Relaxed surfaces of Mg7RhSn15O40Tl (Pm)

Miller indices refer to the conventional cell with roughly a = 10.3 Å, b = 7.9 Å, c = 10.3 Å, beta = 90.2°. A slab's termination, or an adsorbate's site, needn't be the most stable one. Unless it was free, the lattice is the bulk crystal's, which may come from another functional.

A (120) slab (21 Mg, 120 O, 3 Rh, 45 Sn and 3 Tl atoms), relaxed in r2SCAN with the first 64 atoms held:
192
Lattice="10.2771 0 0 -0.088 22.1434 0 0 0 24.1046" pbc="T T F"
O 5.76 5.255 10.918
O 9.594 5.264 10.922
O 9.536 16.384 10.94
O 5.66 21.893 10.889
O 9.546 21.905 10.911
O 5.704 10.795 10.96
O 9.59 10.818 10.952
O 5.773 16.417 10.953
O 2.529 6.049 11.221
O 2.504 11.73 11.182
O 2.548 0.595 11.348
Mg 7.622 11.982 11.3
O 2.507 17.207 11.254
Mg 7.666 0.862 11.427
Mg 7.673 6.407 11.358
Mg 7.593 17.582 11.397
Sn 4.444 6.849 11.527
Sn 0.623 6.863 11.532
Sn 0.575 12.517 11.547
Sn 4.466 12.497 11.539
Sn 0.619 1.425 11.6
Sn 4.51 1.405 11.592
Sn 0.613 18.041 11.573
Sn 4.414 18.103 11.596
O 6.337 2.245 11.875
O 9.052 2.222 11.883
O 6.286 7.699 11.851
O 9.049 7.718 11.859
O 6.293 13.312 11.888
O 9.008 13.3 11.867
O 9.025 18.823 11.871
O 6.237 18.911 11.905
O 1.052 8.692 12.23
O 3.974 8.662 12.219
O 1.094 14.313 12.233
O 3.912 14.297 12.209
O 1.138 3.222 12.285
O 3.956 3.194 12.292
O 1.069 19.858 12.266
O 3.869 19.897 12.281
Sn 5.833 9.507 12.541
Sn 5.762 15.119 12.544
Sn 9.502 15.113 12.546
Sn 5.806 4.03 12.59
Sn 9.546 4.026 12.585
Sn 9.476 9.536 12.553
Sn 9.446 20.64 12.565
Rh 5.659 20.719 12.595
Mg 2.513 15.607 12.714
Mg 2.557 4.507 12.79
Tl 2.526 10.094 12.766
Mg 2.47 21.156 12.762
O 7.681 4.909 12.883
O 7.66 10.422 12.891
O 7.637 15.97 12.912
O 7.64 21.559 12.916
O 0.597 0.147 13.195
O 4.543 0.182 13.208
O 0.617 5.669 13.196
O 4.449 5.653 13.192
O 0.56 11.259 13.21
O 4.436 11.272 13.215
O 0.573 16.745 13.185
O 4.405 16.73 13.177
O 5.683 12.354 7.225
O 9.574 12.428 7.247
O 5.782 1.369 7.313
O 9.616 1.366 7.298
O 9.632 6.929 7.264
O 5.791 6.988 7.301
O 5.722 17.896 7.267
O 9.525 17.91 7.268
O 2.554 2.196 7.537
O 2.553 7.71 7.625
O 2.485 13.187 7.599
O 2.481 18.695 7.566
Mg 7.687 2.374 7.817
Mg 7.627 7.978 7.837
Mg 7.612 13.362 7.803
Mg 7.619 18.888 7.793
Sn 0.607 2.857 7.945
Sn 4.504 2.861 7.943
Sn 0.572 13.878 7.936
Sn 4.421 13.855 7.901
Sn 0.549 19.325 7.912
Sn 4.42 19.316 7.905
Sn 0.633 8.392 7.963
Sn 4.466 8.456 7.981
O 6.259 14.811 8.01
O 6.25 20.312 8.048
O 6.324 3.798 8.056
O 9.057 3.785 8.057
O 9.053 9.291 8.101
O 6.273 9.406 8.146
O 8.999 14.797 8.1
O 8.985 20.309 8.097
O 0.995 21.231 8.392
O 3.95 21.224 8.36
O 1.145 4.687 8.498
O 3.955 4.7 8.462
O 1.105 10.239 8.538
O 3.921 10.312 8.522
O 1.085 15.731 8.52
O 3.905 15.699 8.549
Sn 5.797 5.593 8.788
Sn 9.57 5.581 8.791
Sn 9.493 11.095 8.821
Sn 5.749 16.553 8.846
Sn 5.778 22.096 8.814
Sn 9.443 22.116 8.813
Rh 5.676 11.157 8.851
Sn 9.505 16.566 8.85
Mg 2.549 6.007 9.024
Mg 2.502 11.563 9.03
Tl 2.567 0.431 9.065
Mg 2.505 16.985 9.118
O 7.702 0.834 9.234
O 7.687 6.384 9.23
O 7.655 11.956 9.249
O 7.627 17.42 9.23
O 0.675 7.107 9.534
O 4.402 7.109 9.527
O 0.602 12.661 9.539
O 4.463 12.712 9.546
O 0.625 18.169 9.545
O 4.353 18.163 9.544
O 0.634 1.622 9.563
O 4.458 1.639 9.563
O 9.604 9.387 14.55
O 5.847 3.858 14.595
O 9.517 3.859 14.59
O 5.758 9.437 14.603
O 5.763 14.919 14.566
O 9.498 14.918 14.565
O 5.702 20.454 14.58
O 9.507 20.467 14.599
O 2.535 4.621 14.906
O 2.485 15.69 14.894
O 2.464 21.304 14.899
O 2.476 10.204 15.008
Mg 7.629 16.048 15.027
Mg 7.582 21.666 14.978
Mg 7.669 5.033 15.084
Mg 7.607 10.497 15.151
Sn 0.648 5.464 15.324
Sn 4.442 5.463 15.31
Sn 0.575 16.471 15.282
Sn 4.398 16.461 15.276
Sn 0.542 22.084 15.286
Sn 4.406 22.064 15.277
Sn 0.563 10.965 15.365
Sn 4.438 10.974 15.38
O 6.239 17.356 15.549
O 9.01 17.384 15.511
O 6.311 0.787 15.644
O 9.073 0.787 15.606
O 9.079 6.306 15.569
O 9.005 11.843 15.621
O 6.267 11.877 15.648
O 6.274 6.28 15.692
O 3.895 7.314 15.78
O 3.939 1.676 16.048
O 3.887 12.777 16.047
O 1.152 1.694 16.064
O 1.13 7.233 16.106
Rh 5.697 8.122 16.068
O 1.088 12.764 16.065
O 3.931 18.227 16.15
Sn 5.762 19.197 16.125
Sn 5.777 2.642 16.197
Sn 9.576 2.643 16.191
Sn 9.519 8.167 16.185
Sn 5.733 13.708 16.185
Sn 9.52 13.69 16.174
O 1.01 18.233 16.199
Sn 9.458 19.211 16.164
Mg 2.549 3.097 16.317
Mg 2.485 14.149 16.324
Mg 2.546 8.628 16.365
O 7.665 8.9 16.429
O 7.635 14.434 16.535
O 7.678 3.325 16.589
O 7.608 19.93 16.569
Tl 2.477 19.781 16.708
O 0.609 4.08 16.846
O 4.444 4.07 16.838
O 4.449 9.589 16.82
O 0.541 15.152 16.839
O 4.43 15.157 16.846
O 0.547 9.615 16.885
O 0.44 20.736 16.909
O 4.501 20.719 16.909

A (010) slab (14 Mg, 80 O, 2 Rh, 30 Sn and 2 Tl atoms), relaxed in r2SCAN with the first 64 atoms held:
128
Lattice="10.2771 0 0 -0.044 10.3435 0 0 0 28.2597" pbc="T T F"
O 2.548 2.932 11.098
Mg 7.666 3.21 11.119
O 3.956 5.698 11.143
Mg 2.557 7.101 11.146
O 5.748 1.979 11.225
O 9.634 1.998 11.209
Sn 0.619 3.798 11.159
Sn 4.51 3.776 11.159
O 9.052 4.643 11.178
O 6.337 4.662 11.194
O 1.138 5.721 11.159
Sn 5.806 6.585 11.163
Sn 9.546 6.579 11.166
O 7.681 7.51 11.202
O 0.617 8.332 11.181
O 4.449 8.316 11.179
O 4.018 0.436 13.162
O 1.096 0.468 13.162
Sn 5.877 1.34 13.162
Sn 9.52 1.372 13.162
Tl 2.57 1.969 13.162
O 7.704 2.32 13.162
O 0.604 3.216 13.162
O 4.48 3.229 13.162
O 5.76 7.132 13.162
O 9.594 7.143 13.162
O 2.529 7.983 13.162
Mg 7.673 8.366 13.162
Sn 4.444 8.838 13.162
Sn 0.623 8.854 13.162
O 6.286 9.748 13.162
O 9.049 9.769 13.162
O 5.748 1.979 15.098
O 9.634 1.998 15.114
O 9.052 4.643 15.145
O 6.337 4.662 15.129
O 7.681 7.51 15.121
O 0.617 8.332 15.142
O 4.449 8.316 15.144
O 2.548 2.932 15.225
Mg 7.666 3.21 15.204
Sn 0.619 3.798 15.165
Sn 4.51 3.776 15.164
O 1.138 5.721 15.164
O 3.956 5.698 15.181
Sn 5.806 6.585 15.161
Sn 9.546 6.579 15.157
Mg 2.557 7.101 15.177
O 1.157 0.569 17.111
O 3.956 0.611 17.111
Sn 9.534 1.406 17.111
Rh 5.747 1.49 17.111
Mg 2.558 1.959 17.111
O 7.728 2.39 17.111
O 0.597 3.173 17.111
O 4.543 3.21 17.111
O 5.817 7.229 17.111
O 9.58 7.195 17.111
O 2.551 8.075 17.111
Mg 7.637 8.476 17.111
Sn 0.657 8.967 17.111
Sn 4.458 9.034 17.111
O 9.069 9.804 17.111
O 6.281 9.899 17.111
O 6.274 4.663 6.95
O 1.129 5.642 7.004
O 5.764 2.066 7.229
O 9.588 2.157 7.198
O 9.042 4.701 7.17
O 3.924 5.612 7.22
O 7.664 7.4 7.184
O 4.437 8.149 7.22
O 0.636 8.169 7.241
O 2.53 2.939 7.25
Sn 0.611 3.727 7.296
Sn 4.455 3.678 7.276
Sn 5.77 6.591 7.308
Sn 9.563 6.624 7.303
Mg 7.656 3.237 7.391
Mg 2.535 7.06 7.386
O 3.953 0.595 9.14
Sn 9.535 1.422 9.144
Sn 4.445 8.99 9.124
O 1.145 0.557 9.179
Rh 5.718 1.483 9.151
Mg 2.537 1.949 9.162
O 7.693 2.388 9.232
O 0.646 3.198 9.236
O 4.54 3.208 9.228
O 5.867 7.197 9.233
O 9.524 7.169 9.239
O 2.543 8.053 9.226
Mg 7.634 8.47 9.207
Sn 0.632 8.951 9.153
O 9.052 9.812 9.166
O 6.258 9.915 9.165
Mg 7.671 3.247 18.98
Mg 2.551 7.118 19.036
O 5.778 1.949 19.064
O 9.608 1.99 19.072
O 2.55 2.903 19.056
Sn 0.635 3.78 19.105
Sn 4.483 3.753 19.112
O 9.068 4.647 19.117
O 6.311 4.651 19.127
O 1.146 5.719 19.114
O 3.943 5.697 19.098
Sn 5.787 6.588 19.108
Sn 9.565 6.593 19.119
O 7.677 7.499 19.053
O 0.69 8.367 19.053
O 4.403 8.372 19.055
Mg 7.666 8.394 20.878
O 9.029 9.844 20.9
Sn 5.846 1.396 20.979
Sn 9.533 1.431 20.998
Sn 4.454 8.832 21.016
Sn 0.599 8.867 21
O 7.689 2.246 21.131
O 0.539 3.078 21.11
O 4.579 3.065 21.122
O 5.78 7.282 21.059
O 9.566 7.307 21.076
O 2.523 8.128 21.072
O 6.296 9.817 21.188
Tl 2.55 2.086 21.321
O 4.033 0.427 21.442
O 1.02 0.442 21.615
